Relaxed surfaces of Sr3Zn3CdMg2Sb6 (P31m)

Miller indices refer to the conventional cell with roughly a = 8.0 Å, c = 15.6 Å. A slab's termination, or an adsorbate's site, needn't be the most stable one. Unless it was free, the lattice is the bulk crystal's, which may come from another functional.

A (0001) slab (2 Cd, 4 Mg, 12 Sb, 6 Sr and 6 Zn atoms), relaxed in r2SCAN with the first 12 atoms held:
30
Lattice="7.998 0 0 -3.999 6.9265 0 0 0 29.095" pbc="T T F"
Sb 2.664 0 12.644
Sb -1.332 2.307 12.644
Sb 2.667 4.619 12.644
Mg 0 0 13.529
Mg 3.999 2.309 13.522
Mg 0 4.618 13.522
Zn 2.661 0 15.478
Zn -1.33 2.304 15.478
Zn 2.669 4.622 15.478
Sb 0 0 16.349
Sb 3.999 2.309 16.341
Sb 0 4.618 16.341
Zn 2.666 0 8.136
Zn -1.333 2.309 8.136
Zn 2.666 4.618 8.136
Sb 0 0 8.355
Sb 3.999 2.309 8.359
Sb 0 4.618 8.359
Sr 5.332 0 10.587
Sr 1.333 2.309 10.587
Sr -2.666 4.617 10.587
Sr 5.325 0 18.388
Sr 1.336 2.315 18.388
Sr -2.663 4.612 18.388
Sb 2.611 0 20.534
Sb -1.306 2.262 20.534
Sb 2.693 4.665 20.534
Cd 3.999 2.309 21.052
Cd 0 4.618 21.052
Mg 0 0 21.291

A (10-10) slab (4 Cd, 8 Mg, 24 Sb, 12 Sr and 12 Zn atoms), relaxed in r2SCAN:
60
Lattice="7.998 0 0 0 15.6337 0 0 0 26.9796" pbc="T T F"
Sb 2.806 2.218 7.436
Sb 2.763 9.995 7.512
Sb 7.959 5.75 7.678
Sb 7.971 13.562 7.7
Sr 5.273 7.778 7.838
Sr 5.3 15.557 7.835
Cd 0.168 2.957 7.931
Mg 0.169 10.834 7.902
Zn 2.399 4.756 8.219
Zn 2.394 12.541 8.275
Sr 1.346 0.045 9.88
Mg 3.964 2.943 9.921
Sr 1.359 7.841 9.91
Sb 6.576 1.976 9.987
Zn 6.732 5.05 9.993
Sb 6.64 9.828 9.979
Mg 3.977 10.729 9.969
Zn 6.729 12.773 9.985
Sb 4.032 5.797 10.103
Sb 4.032 13.598 10.117
Sb 2.69 2.08 12.276
Cd 7.972 2.873 12.3
Sb 0.012 5.771 12.329
Sb 2.677 9.9 12.335
Mg 7.997 10.763 12.301
Sb 0.008 13.585 12.315
Sr 5.348 0.012 12.421
Zn 2.664 4.935 12.389
Sr 5.345 7.835 12.396
Zn 2.658 12.72 12.407
Sr 1.349 0.012 14.558
Zn 6.663 4.935 14.591
Sr 1.346 7.835 14.584
Sb 6.676 9.9 14.645
Zn 6.657 12.72 14.572
Sb 6.689 2.08 14.704
Cd 3.973 2.873 14.68
Sb 4.011 5.771 14.651
Mg 3.998 10.763 14.678
Sb 4.007 13.585 14.665
Sb 0.033 5.797 16.877
Sb 0.033 13.598 16.862
Sb 2.577 1.976 16.992
Zn 2.733 5.05 16.986
Sb 2.641 9.828 17.001
Mg 7.976 10.729 17.011
Zn 2.73 12.773 16.995
Sr 5.345 0.045 17.1
Mg 7.963 2.943 17.059
Sr 5.358 7.841 17.069
Zn 6.393 12.541 18.704
Zn 6.398 4.756 18.761
Cd 4.167 2.957 19.048
Sr 1.274 7.778 19.141
Mg 4.168 10.834 19.078
Sr 1.301 15.557 19.144
Sb 3.96 5.75 19.301
Sb 3.972 13.562 19.28
Sb 6.805 2.218 19.543
Sb 6.762 9.995 19.468

A (11-22) slab (6 Cd, 12 Mg, 36 Sb, 18 Sr and 18 Zn atoms), relaxed in r2SCAN with the first 30 atoms held:
90
Lattice="13.853 0 0 0 17.5608 0 0 0 24.6519" pbc="T T F"
Zn 2.306 7.433 11.265
Zn 6.926 7.431 11.26
Zn 11.547 7.433 11.265
Zn 0 16.176 11.276
Zn 4.622 16.179 11.284
Zn 9.231 16.179 11.284
Sb 6.926 0 12.071
Sb 0 8.808 12.057
Sb 4.618 8.78 12.071
Sb 9.235 8.78 12.071
Sb 2.309 17.554 12.075
Sb 11.544 17.554 12.075
Sr 0 2.421 12.307
Sr 4.6 2.435 12.334
Sr 9.253 2.435 12.334
Sr 2.317 11.223 12.324
Sr 6.926 11.217 12.311
Sr 11.536 11.223 12.324
Sb 6.926 4.838 12.536
Sb 2.267 4.871 12.601
Sb 11.586 4.871 12.601
Sb 0 13.654 12.57
Sb 4.619 13.655 12.573
Sb 9.234 13.655 12.573
Mg 0 6.314 13.333
Cd 4.618 6.199 13.392
Cd 9.235 6.199 13.392
Mg 2.309 15.044 13.358
Mg 11.544 15.044 13.358
Mg 6.926 15.05 13.355
Zn 6.926 14.346 8.433
Zn 2.307 14.35 8.436
Zn 11.546 14.35 8.436
Zn 0 5.579 8.458
Zn 4.59 5.576 8.467
Zn 9.263 5.576 8.467
Sb 6.926 6.95 8.566
Sb 2.304 6.954 8.573
Sb 11.549 6.954 8.573
Sb 0 15.729 8.55
Sb 4.618 15.721 8.553
Sb 9.235 15.721 8.553
Sb 0 2.953 8.671
Sr 6.926 0.54 8.833
Sr 2.32 0.557 8.818
Sr 11.533 0.557 8.818
Sb 4.646 2.956 8.762
Sb 9.207 2.956 8.762
Sr 4.612 9.346 8.811
Sr 9.241 9.346 8.811
Sr 0 9.352 8.786
Sb 6.926 11.749 8.845
Sb 2.309 11.753 8.848
Sb 11.544 11.753 8.848
Mg 6.926 4.273 9.794
Mg 0 13.063 9.817
Mg 4.618 13.061 9.818
Mg 9.235 13.061 9.818
Cd 2.301 4.102 9.896
Cd 11.552 4.102 9.896
Zn 0 9.677 14.608
Zn 6.926 0.553 14.749
Zn 4.619 9.548 14.654
Zn 9.234 9.548 14.654
Zn 2.304 0.56 14.751
Zn 11.549 0.56 14.751
Sb 0 1.837 15.618
Sb 4.618 1.833 15.625
Sb 9.235 1.833 15.625
Sb 2.311 10.688 15.659
Sb 6.926 10.663 15.655
Sb 11.542 10.688 15.659
Sr 6.926 4.225 15.783
Sr 0 13.08 15.84
Sr 4.627 13.074 15.831
Sr 9.226 13.074 15.831
Sr 2.326 4.232 15.856
Sr 11.527 4.232 15.856
Sb 0 6.495 16.237
Sb 2.31 15.422 16.227
Sb 6.926 15.431 16.225
Sb 11.543 15.422 16.227
Sb 4.643 6.558 16.284
Sb 9.21 6.558 16.284
Cd 2.29 7.995 16.26
Cd 11.563 7.995 16.26
Mg 6.926 8.043 16.384
Mg 0 16.849 16.506
Mg 4.615 16.848 16.513
Mg 9.238 16.848 16.513

A (11-23) slab (8 Cd, 16 Mg, 48 Sb, 24 Sr and 24 Zn atoms), relaxed in r2SCAN with the first 48 atoms held:
120
Lattice="13.853 0 0 -6.9265 19.7064 0 0 0 27.1698" pbc="T T F"
Sr -2.327 18.091 11.223
Sr 2.327 18.091 11.223
Sr 6.926 18.073 11.198
Sb -4.618 15.642 11.409
Sb 0 15.649 11.404
Sb 4.618 15.642 11.409
Mg 0 2.38 11.504
Cd 4.618 2.278 11.583
Cd 9.235 2.278 11.583
Zn 0 5.539 12.436
Zn 4.621 5.542 12.441
Zn 9.232 5.542 12.441
Sb -2.307 11.898 12.603
Sb 2.307 11.898 12.603
Sb 6.926 11.897 12.601
Sr 0 9.452 12.786
Sr 4.609 9.461 12.798
Sr 9.244 9.461 12.798
Sb -2.309 7.012 12.991
Sb 2.309 7.012 12.991
Sb 6.926 7.037 12.971
Mg -4.618 13.406 13.125
Mg 0 13.412 13.121
Mg 4.618 13.406 13.125
Zn 0 16.577 14.045
Zn -4.622 16.582 14.051
Zn 4.622 16.582 14.051
Sb 0 3.219 14.16
Sb 4.66 3.264 14.218
Sb 9.193 3.264 14.218
Sr 2.327 0.82 14.395
Sr 6.926 0.801 14.371
Sr 11.526 0.82 14.395
Sb -2.309 18.077 14.581
Sb 2.309 18.077 14.581
Sb 6.926 18.083 14.576
Mg 6.926 4.815 14.677
Cd 2.309 4.712 14.756
Cd 11.544 4.712 14.756
Zn -2.306 7.977 15.613
Zn 2.306 7.977 15.613
Zn 6.926 7.974 15.609
Sb -4.619 14.333 15.775
Sb 0 14.331 15.773
Sb 4.619 14.333 15.775
Sr -2.317 11.896 15.97
Sr 2.317 11.896 15.97
Sr 6.926 11.887 15.959
Sb -2.273 17.931 7.726
Sb 2.273 17.931 7.726
Sb 6.926 17.946 7.655
Sr -4.608 15.644 8.062
Sr 0 15.625 8.092
Sr 4.608 15.644 8.062
Sb -2.311 13.212 8.28
Sb 2.311 13.212 8.28
Sb 6.926 13.219 8.279
Mg 0 19.293 8.276
Zn 0 11.861 8.41
Zn 4.62 11.863 8.411
Zn 9.233 11.863 8.411
Cd -4.605 19.165 8.42
Cd 4.605 19.165 8.42
Sb 0 9.378 9.296
Sb 4.618 9.381 9.298
Sb 9.235 9.381 9.298
Sr 6.926 7.085 9.64
Sr -2.313 7.086 9.662
Sr 2.313 7.086 9.662
Sb 0 4.695 9.793
Sb 4.619 4.695 9.785
Sb 9.234 4.695 9.785
Zn 2.324 3.356 9.928
Zn 6.926 3.361 9.928
Zn 11.529 3.356 9.928
Mg -2.309 10.86 10
Mg 2.309 10.86 10
Mg 6.926 10.861 9.999
Sb 6.926 0.847 10.822
Sb 2.27 0.88 10.91
Sb 11.583 0.88 10.91
Zn -2.306 14.168 10.872
Zn 2.306 14.168 10.872
Zn 6.926 14.168 10.871
Sb 0 9.386 16.165
Sb 4.619 9.393 16.167
Sb 9.234 9.393 16.167
Mg -2.308 15.856 16.378
Mg 2.308 15.856 16.378
Mg 6.926 15.861 16.372
Zn 6.926 19.04 17.137
Zn -2.303 19.053 17.138
Zn 2.303 19.053 17.138
Sr 0 3.125 17.478
Sr 4.597 3.162 17.54
Sr 9.256 3.162 17.54
Sb 6.926 5.537 17.484
Sb 2.257 5.574 17.557
Sb 11.596 5.574 17.557
Cd 4.606 6.986 17.551
Cd 9.247 6.986 17.551
Sb 2.311 0.791 17.741
Sb 6.926 0.804 17.733
Sb 11.542 0.791 17.741
Mg 0 7.098 17.65
Zn 0 10.872 18.464
Zn 4.62 10.866 18.471
Zn 9.233 10.866 18.471
Sr -4.618 14.227 19.125
Sr 0 14.228 19.125
Sr 4.618 14.227 19.125
Sb -2.306 16.715 19.105
Sb 2.306 16.715 19.105
Sb 6.926 16.718 19.101
Mg -4.615 18.154 19.107
Mg 0 18.164 19.1
Mg 4.615 18.154 19.107
Sb -2.308 11.769 19.361
Sb 2.308 11.769 19.361
Sb 6.926 11.778 19.356
